Relaxed structures from a DFT study of Al(NMe2)3 adsorbed on amorphous SiO2 with 4.1 OH per nm²

They can include metastable forms and reference structures, such as a clean host or a free molecule. Learned potentials proposed many of the starting structures, and made any amorphous part.

A slab (AlC6H30N3O60Si29), relaxed in r2SCAN+rVV10 with the first 34 atoms held:
129
Lattice="12.0481 0 0 -0.1842 12.0409 0 0 0 35" pbc="T T F"
H 6.495 8.504 5
H 1.397 2.37 5.221
H 5.891 4.253 5.189
H 11.44 11.547 5.236
O 0.269 11.591 5.618
O 0.771 2.226 5.933
O 8.161 3.645 6.092
H 10.633 4.226 6.212
Si 6.606 3.958 6.436
Si 6.571 8.685 6.449
Si 0.771 0.764 6.654
O 7.192 10.182 6.744
H 2.94 4.14 6.884
Si 9.444 3.98 7.027
O 5.941 2.668 7.147
O 7.549 7.546 7.092
O 5.076 8.57 7.086
O 2.237 0.405 7.21
O 6.488 5.182 7.481
O 9.145 0.083 7.704
O 11.695 0.874 7.784
O 9.067 5.368 7.81
O 3.884 10.753 7.875
O 9.703 2.679 7.951
Si 7.654 6.183 7.968
Si 7.948 10.878 8
Si 3.326 0.06 8.346
Si 10.2 1.178 8.301
Si 4.285 9.267 8.312
O 8.806 9.659 8.647
O 2.967 8.441 8.835
O 6.863 11.426 9.101
O 5.329 9.28 9.562
O 2.308 11.819 9.685
Si 3.019 4.302 8.323
O 3.038 5.899 8.444
O 4.468 1.162 8.659
Si 5.359 2.513 8.658
O 4.377 3.741 8.989
O 1.798 3.623 9.143
O 7.304 6.467 9.514
Si 2.873 7.017 9.563
O 6.539 2.625 9.762
O 10.364 1.103 9.899
Si 9.188 9.468 10.21
O 1.429 6.788 10.267
O 11.724 3.318 10.527
O 10.658 10.035 10.479
O 4.155 7.022 10.572
O 9.038 3.171 10.73
Si 1.289 3.335 10.654
O 9.01 7.96 10.746
Si 7.056 11.483 10.754
Si 10.457 2.386 10.897
Si 4.981 8.396 10.907
O 7.947 0.86 11.019
Si 7.605 2.434 10.964
Si 7.674 7.056 10.961
Si 2.002 0.31 11.121
O 8.152 10.33 11.111
O 1.941 1.939 11.196
O 0.33 11.81 11.353
O 6.42 7.962 11.519
O 1.71 4.58 11.643
Si 1.195 6.127 11.73
O 3.963 9.256 11.817
Si 11.411 10.612 11.783
O 5.95 11.275 11.909
O 7.971 5.901 12.024
O 2.761 11.662 12.245
O 11.731 6.158 12.316
O 0.212 9.335 12.301
O 10.783 1.833 12.368
O 7.064 2.822 12.435
O 1.961 7.189 12.717
H 7.699 9.889 12.807
Si 3.373 10.307 12.895
O 10.381 11.262 12.876
Si 1.148 8.488 13.314
Si 10.295 0.745 13.448
O 9.358 4.195 13.448
Si 8.588 5.628 13.499
H 5.297 7.797 13.638
O 7.287 10.074 13.677
Si 6.015 11.261 13.7
O 8.76 1.095 13.774
Si 7.374 1.979 13.81
O 9.695 6.804 13.813
O 2.255 9.541 13.822
O 6.262 0.816 13.92
Si 11.277 6.533 13.852
O 4.523 10.683 13.923
H 10.016 4.049 14.139
O 0.103 7.819 14.374
O 7.463 5.615 14.641
H 4.831 6.447 14.668
C 5.091 7.513 14.667
O 11.121 0.937 14.833
O 11.534 5.277 14.863
H 11.888 0.384 14.984
H 7.267 3.883 15.015
H 7.061 6.527 14.991
H 4.214 8.073 15.014
O 7.251 2.911 15.107
H 0.342 5.182 15.283
Al 7.308 9.287 15.374
N 6.272 7.749 15.501
N 6.324 10.892 15.714
H 9.639 10.968 15.674
H 8.207 0.13 15.834
H 10.875 9.715 15.778
N 8.908 9.047 16.129
H 4.492 9.904 16.153
C 9.929 10.069 16.214
C 7.13 11.924 16.401
H 6.734 0.8 16.522
H 10.357 7.555 16.456
C 5.101 10.723 16.523
H 4.499 11.637 16.495
H 8.694 6.995 16.584
C 9.351 7.839 16.794
H 5.846 6.248 16.938
C 5.971 7.337 16.88
H 5.044 7.798 17.244
H 10.138 10.365 17.254
H 7.442 11.569 17.388
H 6.777 7.617 17.56
H 5.371 10.524 17.566
H 9.411 7.967 17.887

A slab (AlC6H30N3O60Si29), relaxed in r2SCAN+rVV10 with the first 34 atoms held:
129
Lattice="12.0481 0 0 -0.1842 12.0409 0 0 0 35" pbc="T T F"
H 6.495 8.504 5
H 1.397 2.37 5.221
H 5.891 4.253 5.189
H 11.44 11.547 5.236
O 0.269 11.591 5.618
O 0.771 2.226 5.933
O 8.161 3.645 6.092
H 10.633 4.226 6.212
Si 6.606 3.958 6.436
Si 6.571 8.685 6.449
Si 0.771 0.764 6.654
O 7.192 10.182 6.744
H 2.94 4.14 6.884
Si 9.444 3.98 7.027
O 5.941 2.668 7.147
O 7.549 7.546 7.092
O 5.076 8.57 7.086
O 2.237 0.405 7.21
O 6.488 5.182 7.481
O 9.145 0.083 7.704
O 11.695 0.874 7.784
O 9.067 5.368 7.81
O 3.884 10.753 7.875
O 9.703 2.679 7.951
Si 7.654 6.183 7.968
Si 7.948 10.878 8
Si 3.326 0.06 8.346
Si 10.2 1.178 8.301
Si 4.285 9.267 8.312
O 8.806 9.659 8.647
O 2.967 8.441 8.835
O 6.863 11.426 9.101
O 5.329 9.28 9.562
O 2.308 11.819 9.685
Si 3.01 4.295 8.331
O 3.005 5.892 8.46
O 4.47 1.164 8.657
Si 5.365 2.514 8.67
O 4.381 3.746 8.988
O 1.798 3.602 9.158
O 7.308 6.449 9.522
Si 2.852 7.02 9.574
O 6.522 2.608 9.815
O 10.335 1.099 9.905
Si 9.214 9.49 10.211
O 1.413 6.794 10.291
O 10.685 10.042 10.502
O 11.721 3.276 10.555
O 4.146 7.02 10.569
Si 1.29 3.318 10.674
O 9.018 7.974 10.711
Si 7.101 11.474 10.705
O 9.016 3.168 10.788
Si 10.436 2.367 10.923
Si 7.67 7.102 10.941
Si 4.964 8.397 10.91
Si 7.583 2.425 11.037
Si 2.02 0.293 11.144
O 7.928 0.846 11.087
O 8.188 10.359 11.102
O 1.96 1.927 11.214
O 0.343 11.809 11.404
O 6.408 7.975 11.513
O 1.692 4.581 11.649
O 5.858 11.215 11.702
Si 1.176 6.129 11.758
O 3.948 9.232 11.843
Si 11.402 10.624 11.833
O 7.99 6.006 12.077
O 2.798 11.637 12.255
O 10.707 1.84 12.411
O 11.716 6.145 12.368
O 0.185 9.345 12.375
O 7.077 2.766 12.531
O 1.943 7.202 12.73
Si 3.375 10.279 12.942
O 10.324 11.274 12.886
H 5.657 5.225 13.105
H 4.586 3.867 13.432
Si 1.147 8.496 13.365
Si 5.981 11.185 13.352
Si 10.281 0.744 13.517
H 8.021 10.275 13.466
H 3.992 5.52 13.642
Si 8.397 6.164 13.631
C 4.871 4.871 13.774
O 9.735 7.071 13.774
O 7.141 10.14 13.841
O 6.283 0.64 13.862
O 8.77 1.115 13.945
Si 7.319 1.885 13.912
Si 11.269 6.576 13.893
O 2.263 9.538 13.866
O 4.591 10.619 13.931
H 7.041 7.977 14.265
O 8.519 4.779 14.378
O 7.182 7.027 14.438
O 0.141 7.817 14.444
O 11.271 0.786 14.795
O 11.454 5.327 14.908
O 6.995 2.717 15.223
H 6.426 3.565 15.162
N 5.33 4.833 15.161
H 3.713 7.274 15.343
H 11.199 1.548 15.374
H 8.308 4.898 15.397
H 0.053 5.452 15.605
H 4.072 3.226 15.725
H 3.329 4.829 15.905
Al 6.267 6.224 15.938
C 4.273 4.269 16.001
H 3.898 8.915 15.968
C 3.971 7.853 16.235
H 8.942 7.297 16.502
N 5.295 7.505 16.71
N 7.774 5.554 16.789
H 3.196 7.656 16.995
H 4.56 4.286 17.055
H 9.808 5.934 17.224
C 8.844 6.46 17.198
H 6.856 3.781 17.469
H 5.713 9.381 17.604
C 7.61 4.499 17.787
C 5.681 8.308 17.848
H 8.547 3.942 17.917
H 8.675 6.878 18.2
H 6.67 8.02 18.209
H 4.977 8.191 18.686
H 7.328 4.904 18.769

A slab (AlC6H30N3O60Si29), relaxed in r2SCAN+rVV10 with the first 34 atoms held:
129
Lattice="12.0481 0 0 -0.1842 12.0409 0 0 0 35" pbc="T T F"
H 6.495 8.504 5
H 1.397 2.37 5.221
H 5.891 4.253 5.189
H 11.44 11.547 5.236
O 0.269 11.591 5.618
O 0.771 2.226 5.933
O 8.161 3.645 6.092
H 10.633 4.226 6.212
Si 6.606 3.958 6.436
Si 6.571 8.685 6.449
Si 0.771 0.764 6.654
O 7.192 10.182 6.744
H 2.94 4.14 6.884
Si 9.444 3.98 7.027
O 5.941 2.668 7.147
O 7.549 7.546 7.092
O 5.076 8.57 7.086
O 2.237 0.405 7.21
O 6.488 5.182 7.481
O 9.145 0.083 7.704
O 11.695 0.874 7.784
O 9.067 5.368 7.81
O 3.884 10.753 7.875
O 9.703 2.679 7.951
Si 7.654 6.183 7.968
Si 7.948 10.878 8
Si 3.326 0.06 8.346
Si 10.2 1.178 8.301
Si 4.285 9.267 8.312
O 8.806 9.659 8.647
O 2.967 8.441 8.835
O 6.863 11.426 9.101
O 5.329 9.28 9.562
O 2.308 11.819 9.685
Si 3.004 4.293 8.328
O 3.021 5.891 8.444
O 4.477 1.162 8.662
Si 5.361 2.52 8.667
O 4.37 3.743 8.988
O 1.792 3.604 9.159
O 7.312 6.426 9.531
Si 2.858 7.015 9.559
O 6.523 2.667 9.808
O 10.335 1.08 9.901
Si 9.194 9.486 10.222
O 1.413 6.774 10.258
O 10.676 9.999 10.521
O 11.728 3.235 10.573
O 4.136 7.025 10.571
Si 1.292 3.293 10.673
O 8.99 7.969 10.722
Si 7.096 11.494 10.705
O 9.055 3.176 10.788
Si 4.956 8.401 10.91
O 7.93 0.879 11.008
Si 10.451 2.317 10.952
Si 7.613 2.453 10.991
Si 7.647 7.092 10.955
Si 2.007 0.276 11.141
O 8.17 10.371 11.106
O 1.971 1.912 11.217
O 0.331 11.786 11.347
O 6.399 7.993 11.5
O 1.677 4.561 11.652
Si 1.176 6.113 11.719
O 5.853 11.338 11.733
Si 11.437 10.579 11.829
O 3.965 9.251 11.854
O 7.925 6.031 12.142
O 11.693 6.15 12.284
O 0.269 9.304 12.321
O 2.749 11.606 12.273
O 10.694 1.787 12.436
O 7.14 2.761 12.527
O 1.956 7.145 12.712
O 10.441 11.201 12.942
Si 3.352 10.264 12.962
Si 1.169 8.438 13.352
Si 5.93 11.27 13.383
Si 10.352 0.673 13.598
H 7.999 10.453 13.583
O 8.697 0.779 13.683
Si 8.232 6.401 13.699
Si 7.427 1.747 13.776
Si 11.188 6.589 13.779
O 9.682 7.143 13.755
O 7.096 10.236 13.849
O 2.284 9.464 13.893
O 4.551 10.675 13.947
O 6.188 0.74 13.962
H 6.976 8.212 14.174
O 7.095 7.278 14.405
O 0.124 7.736 14.388
O 8.419 5.003 14.546
H 11.743 4.529 14.59
O 11.129 5.255 14.733
H 9.365 4.881 14.771
H 7.795 3.688 14.897
O 11.01 0.962 14.971
O 7.569 2.715 15.119
H 10.146 1.466 16.114
H 6.16 4.602 16.283
H 6.335 10.907 16.328
H 8.034 11.375 16.31
H 10.184 3.886 16.535
Al 7.812 2.217 16.933
C 7.125 11.395 16.918
N 9.734 1.878 17.04
H 11.575 2.912 17.056
C 10.516 3.12 17.23
H 4.849 0.357 17.256
N 6.942 0.701 17.284
C 6.482 4.776 17.311
H 6.954 5.77 17.339
N 7.378 3.737 17.77
H 7.293 10.755 17.8
C 5.641 0.731 17.923
H 5.574 4.833 17.931
H 9.43 11.996 17.914
H 11.212 0.719 18.001
C 10.137 0.894 18.072
H 5.382 1.751 18.217
H 10.379 3.505 18.241
H 5.622 0.107 18.829
H 9.896 1.269 19.068
C 7.726 3.929 19.161
H 8.276 4.869 19.325
H 8.356 3.112 19.528
H 6.837 3.961 19.809

A slab (AlC6H30N3O60Si29), relaxed in r2SCAN+rVV10 with the first 34 atoms held:
129
Lattice="12.0481 0 0 -0.1842 12.0409 0 0 0 35" pbc="T T F"
H 6.495 8.504 5
H 1.397 2.37 5.221
H 5.891 4.253 5.189
H 11.44 11.547 5.236
O 0.269 11.591 5.618
O 0.771 2.226 5.933
O 8.161 3.645 6.092
H 10.633 4.226 6.212
Si 6.606 3.958 6.436
Si 6.571 8.685 6.449
Si 0.771 0.764 6.654
O 7.192 10.182 6.744
H 2.94 4.14 6.884
Si 9.444 3.98 7.027
O 5.941 2.668 7.147
O 7.549 7.546 7.092
O 5.076 8.57 7.086
O 2.237 0.405 7.21
O 6.488 5.182 7.481
O 9.145 0.083 7.704
O 11.695 0.874 7.784
O 9.067 5.368 7.81
O 3.884 10.753 7.875
O 9.703 2.679 7.951
Si 7.654 6.183 7.968
Si 7.948 10.878 8
Si 3.326 0.06 8.346
Si 10.2 1.178 8.301
Si 4.285 9.267 8.312
O 8.806 9.659 8.647
O 2.967 8.441 8.835
O 6.863 11.426 9.101
O 5.329 9.28 9.562
O 2.308 11.819 9.685
Si 3.018 4.297 8.332
O 3.019 5.894 8.459
O 4.472 1.164 8.66
Si 5.369 2.513 8.671
O 4.388 3.746 8.988
O 1.812 3.606 9.171
O 7.316 6.419 9.534
Si 2.854 7.02 9.573
O 6.53 2.616 9.815
O 10.351 1.094 9.902
Si 9.2 9.466 10.21
O 1.414 6.784 10.284
O 10.691 9.987 10.469
O 11.733 3.27 10.558
O 4.138 7.029 10.578
Si 1.299 3.317 10.683
O 9.004 7.952 10.71
Si 7.114 11.487 10.705
O 9.046 3.177 10.778
Si 10.455 2.355 10.924
Si 4.967 8.399 10.911
O 7.973 0.856 11.042
Si 7.615 2.429 11.013
Si 7.657 7.078 10.962
Si 2.009 0.289 11.137
O 8.18 10.351 11.099
O 1.963 1.923 11.227
O 0.326 11.807 11.355
O 6.412 7.995 11.493
O 1.679 4.578 11.668
O 5.873 11.326 11.733
Si 1.169 6.131 11.753
Si 11.428 10.583 11.777
O 3.978 9.254 11.855
O 7.933 6.034 12.159
O 11.702 6.182 12.341
O 0.27 9.341 12.31
O 2.765 11.617 12.254
O 10.722 1.82 12.413
O 7.141 2.75 12.528
O 1.959 7.18 12.729
O 10.342 11.206 12.824
Si 3.378 10.281 12.951
Si 1.172 8.483 13.346
Si 5.967 11.276 13.383
Si 10.331 0.663 13.479
H 8.019 10.379 13.504
Si 8.257 6.435 13.713
O 9.693 7.21 13.714
O 8.783 0.958 13.848
Si 11.194 6.641 13.841
Si 7.412 1.85 13.882
O 2.291 9.509 13.885
O 7.134 10.246 13.864
O 4.577 10.689 13.937
O 6.256 0.723 13.971
H 7.002 8.261 14.15
H 3.096 1.112 14.296
O 7.108 7.328 14.389
O 0.123 7.833 14.403
O 8.446 5.079 14.599
O 11.306 0.661 14.745
H 9.372 4.953 14.879
O 11.183 5.385 14.857
H 4.408 3.055 15.022
H 7.616 3.699 15.057
H 2.614 5.279 15.129
H 1.661 0.611 15.2
O 7.32 2.773 15.185
C 2.668 1.018 15.302
H 11.427 1.374 15.422
H -0.081 5.199 15.494
H 3.287 0.294 15.848
H 1.848 6.746 15.761
N 2.659 2.313 15.964
C 4.004 2.862 16.024
C 2.212 5.75 16.027
H 4.692 2.16 16.51
Al 1.206 3.135 16.52
H 4.032 3.796 16.587
H 10.377 3.765 16.614
N 1.117 4.948 16.588
H 9.66 2.156 16.742
H 3.032 5.879 16.743
N 11.768 2.216 16.956
C 10.446 2.811 17.137
H 11.143 0.235 17.37
H 0.085 6.586 17.441
H 0.827 0.524 17.564
C 11.887 0.965 17.708
C 0.523 5.627 17.742
H 10.223 2.986 18.198
H 11.78 5.019 18.182
H 1.27 5.833 18.518
H 11.735 1.131 18.782

A slab (AlC6H30N3O60Si29), relaxed in r2SCAN+rVV10 with the first 34 atoms held:
129
Lattice="12.0481 0 0 -0.1842 12.0409 0 0 0 35" pbc="T T F"
H 6.495 8.504 5
H 1.397 2.37 5.221
H 5.891 4.253 5.189
H 11.44 11.547 5.236
O 0.269 11.591 5.618
O 0.771 2.226 5.933
O 8.161 3.645 6.092
H 10.633 4.226 6.212
Si 6.606 3.958 6.436
Si 6.571 8.685 6.449
Si 0.771 0.764 6.654
O 7.192 10.182 6.744
H 2.94 4.14 6.884
Si 9.444 3.98 7.027
O 5.941 2.668 7.147
O 7.549 7.546 7.092
O 5.076 8.57 7.086
O 2.237 0.405 7.21
O 6.488 5.182 7.481
O 9.145 0.083 7.704
O 11.695 0.874 7.784
O 9.067 5.368 7.81
O 3.884 10.753 7.875
O 9.703 2.679 7.951
Si 7.654 6.183 7.968
Si 7.948 10.878 8
Si 3.326 0.06 8.346
Si 10.2 1.178 8.301
Si 4.285 9.267 8.312
O 8.806 9.659 8.647
O 2.967 8.441 8.835
O 6.863 11.426 9.101
O 5.329 9.28 9.562
O 2.308 11.819 9.685
Si 3.017 4.293 8.329
O 2.995 5.887 8.469
O 4.468 1.167 8.66
Si 5.364 2.515 8.667
O 4.392 3.754 8.986
O 1.819 3.562 9.141
O 7.315 6.412 9.535
Si 2.838 7.022 9.577
O 6.524 2.607 9.811
O 10.348 1.097 9.899
Si 9.187 9.467 10.22
O 1.396 6.801 10.284
O 11.728 3.288 10.511
O 10.665 9.996 10.531
O 4.129 7.028 10.576
O 9.034 3.192 10.747
Si 1.294 3.311 10.654
O 8.996 7.952 10.702
Si 7.106 11.496 10.705
Si 10.449 2.384 10.887
Si 4.968 8.39 10.908
O 7.978 0.859 11.045
Si 7.614 2.433 11.001
Si 7.66 7.066 10.967
Si 1.993 0.278 11.134
O 8.159 10.35 11.109
O 1.936 1.912 11.224
O 0.318 11.784 11.366
O 6.41 7.985 11.492
O 1.694 4.577 11.614
O 5.858 11.355 11.73
Si 1.16 6.123 11.751
Si 11.416 10.579 11.836
O 3.994 9.252 11.865
O 7.946 6.034 12.166
O 2.736 11.598 12.262
O 10.721 1.861 12.376
O 11.718 6.146 12.368
O 0.227 9.335 12.405
O 7.141 2.757 12.515
O 1.972 7.174 12.712
O 10.378 11.256 12.911
Si 3.365 10.264 12.952
Si 1.157 8.428 13.386
H 7.98 10.351 13.442
Si 5.951 11.296 13.378
Si 10.355 0.748 13.483
H 3.559 1.812 13.723
Si 8.297 6.438 13.722
O 9.726 7.225 13.706
H 2.772 4.061 13.814
O 8.807 1.012 13.877
Si 7.416 1.881 13.879
Si 11.192 6.529 13.905
O 2.288 9.481 13.896
O 7.112 10.259 13.855
O 4.551 10.725 13.939
O 6.276 0.735 13.98
H 7.006 8.248 14.126
O 7.136 7.329 14.397
O 0.163 7.731 14.456
O 8.495 5.088 14.608
O 11.321 0.966 14.738
C 3.215 1.685 14.758
C 2.359 3.906 14.816
H 9.483 5.001 14.803
H 3.006 0.62 14.889
H 1.469 4.534 14.899
O 11.081 5.272 14.852
N 2.05 2.502 15.041
H 7.647 3.745 15.02
O 7.305 2.828 15.164
H 4.066 1.943 15.406
H 3.112 4.272 15.533
Al 0.472 1.873 15.56
H 11.476 4.099 15.698
H 1.555 11.048 15.805
H 11.836 10.948 15.873
H 9.654 2.569 16.038
N 11.594 3.317 16.448
C 0.686 11.146 16.452
C 10.205 3.014 16.862
N 0.813 0.496 16.987
H 2.889 0.705 17.222
H 9.699 3.933 17.166
H 1.308 4.152 17.264
H 0.775 10.43 17.271
C 0.27 3.989 17.547
H 12.036 0.536 17.584
H 10.202 2.318 17.705
C 1.996 0.773 17.838
H 11.852 4.954 17.756
H 1.934 1.781 18.242
H 0.231 3.379 18.453
H 2.06 0.048 18.652

A slab (AlC6H30N3O60Si29), relaxed in r2SCAN+rVV10 with the first 34 atoms held:
129
Lattice="12.0481 0 0 -0.1842 12.0409 0 0 0 35" pbc="T T F"
H 6.495 8.504 5
H 1.397 2.37 5.221
H 5.891 4.253 5.189
H 11.44 11.547 5.236
O 0.269 11.591 5.618
O 0.771 2.226 5.933
O 8.161 3.645 6.092
H 10.633 4.226 6.212
Si 6.606 3.958 6.436
Si 6.571 8.685 6.449
Si 0.771 0.764 6.654
O 7.192 10.182 6.744
H 2.94 4.14 6.884
Si 9.444 3.98 7.027
O 5.941 2.668 7.147
O 7.549 7.546 7.092
O 5.076 8.57 7.086
O 2.237 0.405 7.21
O 6.488 5.182 7.481
O 9.145 0.083 7.704
O 11.695 0.874 7.784
O 9.067 5.368 7.81
O 3.884 10.753 7.875
O 9.703 2.679 7.951
Si 7.654 6.183 7.968
Si 7.948 10.878 8
Si 3.326 0.06 8.346
Si 10.2 1.178 8.301
Si 4.285 9.267 8.312
O 8.806 9.659 8.647
O 2.967 8.441 8.835
O 6.863 11.426 9.101
O 5.329 9.28 9.562
O 2.308 11.819 9.685
Si 3.037 4.306 8.325
O 3.05 5.901 8.442
O 4.466 1.165 8.661
Si 5.369 2.51 8.666
O 4.398 3.748 8.991
O 1.829 3.612 9.158
O 7.313 6.415 9.533
Si 2.859 7.015 9.567
O 6.532 2.601 9.801
O 10.35 1.1 9.901
Si 9.181 9.471 10.225
O 1.415 6.739 10.253
O 11.724 3.295 10.491
O 4.134 7.03 10.581
O 10.648 10.02 10.556
O 9.034 3.191 10.749
Si 1.286 3.32 10.651
O 8.998 7.952 10.699
Si 7.1 11.497 10.707
Si 10.449 2.388 10.887
Si 4.971 8.397 10.912
O 7.979 0.858 11.049
Si 7.614 2.431 10.999
Si 7.661 7.068 10.965
Si 1.985 0.271 11.13
O 8.144 10.345 11.11
O 1.92 1.914 11.22
O 0.312 11.787 11.374
O 6.413 7.988 11.492
O 1.664 4.552 11.677
Si 1.145 6.124 11.737
O 5.849 11.361 11.727
O 3.994 9.258 11.865
Si 11.393 10.601 11.867
O 7.942 6.028 12.156
O 11.692 6.168 12.316
O 2.735 11.601 12.259
O 10.748 1.888 12.38
O 0.191 9.347 12.433
O 7.119 2.771 12.499
O 1.952 7.184 12.685
O 10.374 11.307 12.939
Si 3.357 10.261 12.959
Si 1.137 8.43 13.39
Si 5.941 11.305 13.378
Si 10.36 0.801 13.516
H 3.315 2.484 13.503
H 7.988 10.392 13.501
Si 8.289 6.424 13.716
O 9.712 7.218 13.701
H 1.07 3.142 13.794
O 8.805 1.078 13.879
Si 7.391 1.908 13.874
Si 11.175 6.513 13.872
O 2.28 9.471 13.886
O 7.101 10.274 13.864
O 4.542 10.737 13.938
O 6.261 0.752 13.962
H 2.349 1.078 14.011
H 7.003 8.229 14.148
C 2.725 2.053 14.312
H 2.772 4.682 14.356
O 7.117 7.3 14.391
O 0.159 7.69 14.443
O 8.498 5.066 14.586
N 1.587 2.95 14.657
H 9.49 4.959 14.747
O 11.323 1.055 14.759
O 11.095 5.212 14.759
H 7.606 3.763 15.025
O 7.223 2.86 15.148
C 2.112 4.262 15.118
H 3.35 1.928 15.194
H 1.281 4.943 15.293
Al 0.321 1.925 15.8
H 11.277 4.138 15.928
H 2.69 4.109 16.028
H 9.503 2.53 16.059
H 0.088 11.177 16.308
N 11.366 3.359 16.642
H 1.824 10.998 16.605
N 1.226 0.901 16.94
C 9.986 2.909 16.955
C 0.907 11.495 16.955
H 9.401 3.745 17.344
H 3.279 0.878 17.468
H 0.913 4.355 17.616
H 10.021 2.114 17.701
H 2.455 2.419 17.735
C 2.324 1.333 17.774
C 11.984 3.939 17.854
H 0.7 11.121 17.968
H 11.352 4.739 18.244
H 0.051 3.165 18.612
H 2.169 1.065 18.83

A slab (H12O60Si29), relaxed in r2SCAN+rVV10 with the first 34 atoms held:
101
Lattice="12.0481 0 0 -0.1842 12.0409 0 0 0 28" pbc="T T F"
H 6.495 8.504 5
H 1.397 2.37 5.221
H 5.891 4.253 5.189
H 11.44 11.547 5.236
O 0.269 11.591 5.618
O 0.771 2.226 5.933
O 8.161 3.645 6.092
H 10.633 4.226 6.212
Si 6.606 3.958 6.436
Si 6.571 8.685 6.449
Si 0.771 0.764 6.654
O 7.192 10.182 6.744
H 2.94 4.14 6.884
Si 9.444 3.98 7.027
O 5.941 2.668 7.147
O 7.549 7.546 7.092
O 5.076 8.57 7.086
O 2.237 0.405 7.21
O 6.488 5.182 7.481
O 9.145 0.083 7.704
O 11.695 0.874 7.784
O 9.067 5.368 7.81
O 3.884 10.753 7.875
O 9.703 2.679 7.951
Si 7.654 6.183 7.968
Si 7.948 10.878 8
Si 3.326 0.06 8.346
Si 10.2 1.178 8.301
Si 4.285 9.267 8.312
O 8.806 9.659 8.647
O 2.967 8.441 8.835
O 6.863 11.426 9.101
O 5.329 9.28 9.562
O 2.308 11.819 9.685
Si 3.012 4.296 8.33
O 3.016 5.892 8.463
O 4.469 1.163 8.657
Si 5.362 2.514 8.663
O 4.379 3.743 8.988
O 1.799 3.604 9.156
O 7.31 6.462 9.517
Si 2.857 7.022 9.573
O 6.535 2.617 9.783
O 10.35 1.098 9.901
Si 9.181 9.481 10.221
O 1.413 6.798 10.282
O 10.658 10.027 10.506
O 11.724 3.284 10.555
O 4.135 7.034 10.584
Si 1.291 3.318 10.671
O 9.003 7.969 10.744
Si 7.089 11.502 10.708
O 9.035 3.174 10.757
Si 10.446 2.365 10.92
Si 4.977 8.398 10.92
Si 7.599 2.442 10.996
Si 7.67 7.069 10.961
Si 2.004 0.291 11.134
O 7.954 0.867 11.052
O 8.149 10.357 11.108
O 1.953 1.925 11.215
O 0.322 11.811 11.367
O 6.407 7.941 11.528
O 1.693 4.581 11.648
Si 1.177 6.128 11.743
O 5.842 11.34 11.722
Si 11.403 10.614 11.811
O 3.994 9.253 11.873
O 7.991 5.913 12.027
O 11.712 6.157 12.341
O 2.749 11.621 12.261
O 10.739 1.812 12.397
O 0.221 9.355 12.35
O 7.061 2.807 12.475
O 1.942 7.186 12.732
O 10.357 11.253 12.898
Si 3.379 10.291 12.958
Si 1.149 8.486 13.353
H 7.957 10.333 13.384
Si 5.95 11.33 13.382
Si 10.264 0.73 13.496
Si 8.586 5.65 13.503
O 9.297 4.197 13.558
O 8.73 1.075 13.829
O 6.207 0.796 13.919
Si 7.345 1.945 13.855
Si 11.281 6.529 13.885
O 9.691 6.798 13.872
O 2.276 9.512 13.877
O 7.134 10.352 13.881
O 4.56 10.733 13.944
H 10.014 4.085 14.197
O 0.099 7.815 14.407
O 7.39 5.634 14.608
H 6.761 6.357 14.645
O 11.098 0.917 14.87
O 11.539 5.256 14.87
H 11.9 0.412 15.005
H 7.197 3.82 15.077
O 7.19 2.857 15.161
H 0.297 5.198 15.384
